Relaxed crystal structures

Ag4Zn3 (I4/mmm), relaxed in r2SCAN:
{"group": "I4/mmm", "cell": {"a": 3.028, "c": 24.086}, "sites": [["Zn", "2a", 0, 0, 0], ["Ag", "4e", 0, 0, 0.4298], ["Zn", "4e", 0, 0, 0.1407], ["Ag", "4e", 0, 0, 0.2906]]}

AgCd7 (Fm-3m), relaxed in r2SCAN:
{"group": "Fm-3m", "cell": {"a": 8.73}, "sites": [["Ag", "4a", 0, 0, 0], ["Cd", "4b", 0.5, 0.5, 0.5], ["Cd", "24d", 0, 0.25, 0.25]]}

AgCd7 (P-6m2), relaxed in PBEsol:
{"group": "P-6m2", "cell": {"a": 6.02, "c": 5.058}, "sites": [["Ag", "1a", 0, 0, 0], ["Cd", "3j", 0.4996, 0.5004, 0], ["Cd", "1f", "2/3", "1/3", 0.5], ["Cd", "3k", 0.1641, 0.8359, 0.5]]}
